Relaxed structures: I4/mmm TiAl3(112) on Fm-3m Cu(110)

2 cells of TiAl3(112) on 6 of Cu(110), with [11-1] along [1-10]; the film is strained by −0.1% and −0.8% in the plane and +0.2% along its normal. The learned potential PET-MAD placed the film on the substrate, for up to three pairs of terminations. DFT then relaxed up to 6 Å on each side of the interface, with the rest of the substrate held and the rest of the film rigid, and the same atoms of each slab alone.

The strained slab of I4/mmm TiAl3(112) alone (36 Al and 12 Ti atoms), relaxed in r2SCAN+rVV10:
48
Lattice="5.0479 0 0 0 10.7081 0 0 0 25.6" pbc="T T F"
Al 3.879 0.109 6.965
Al 3.879 5.463 6.965
Al 1.241 1.492 7.073
Al 1.241 4.08 7.073
Al 1.241 6.846 7.073
Al 1.241 9.434 7.073
Ti 3.723 2.786 7.17
Ti 3.723 8.14 7.17
Ti 2.32 0.109 9.32
Ti 2.32 5.463 9.32
Al 4.833 1.447 9.363
Al 2.286 2.786 9.402
Al 4.833 4.124 9.362
Al 4.833 6.801 9.363
Al 2.286 8.14 9.402
Al 4.833 9.478 9.362
Al 0.874 0.109 11.659
Al 3.398 1.449 11.66
Ti 0.874 2.786 11.659
Al 3.397 4.122 11.659
Al 0.874 5.463 11.659
Al 3.398 6.803 11.66
Ti 0.874 8.14 11.659
Al 3.397 9.476 11.659
Ti 4.483 0.109 13.946
Al 1.959 1.445 13.945
Al 4.483 2.786 13.946
Al 1.96 4.126 13.946
Ti 4.483 5.463 13.946
Al 1.959 6.799 13.945
Al 4.483 8.14 13.946
Al 1.96 9.48 13.946
Al 3.063 0.109 16.195
Al 0.513 1.447 16.228
Al 0.512 4.124 16.229
Al 3.063 5.463 16.195
Al 0.513 6.801 16.228
Al 0.512 9.479 16.229
Ti 3.028 2.787 16.256
Ti 3.028 8.141 16.256
Ti 1.616 0.112 18.446
Ti 1.616 5.466 18.446
Al 4.075 1.418 18.505
Al 4.074 4.162 18.508
Al 4.075 6.772 18.505
Al 4.074 9.516 18.508
Al 1.428 2.79 18.557
Al 1.428 8.145 18.557
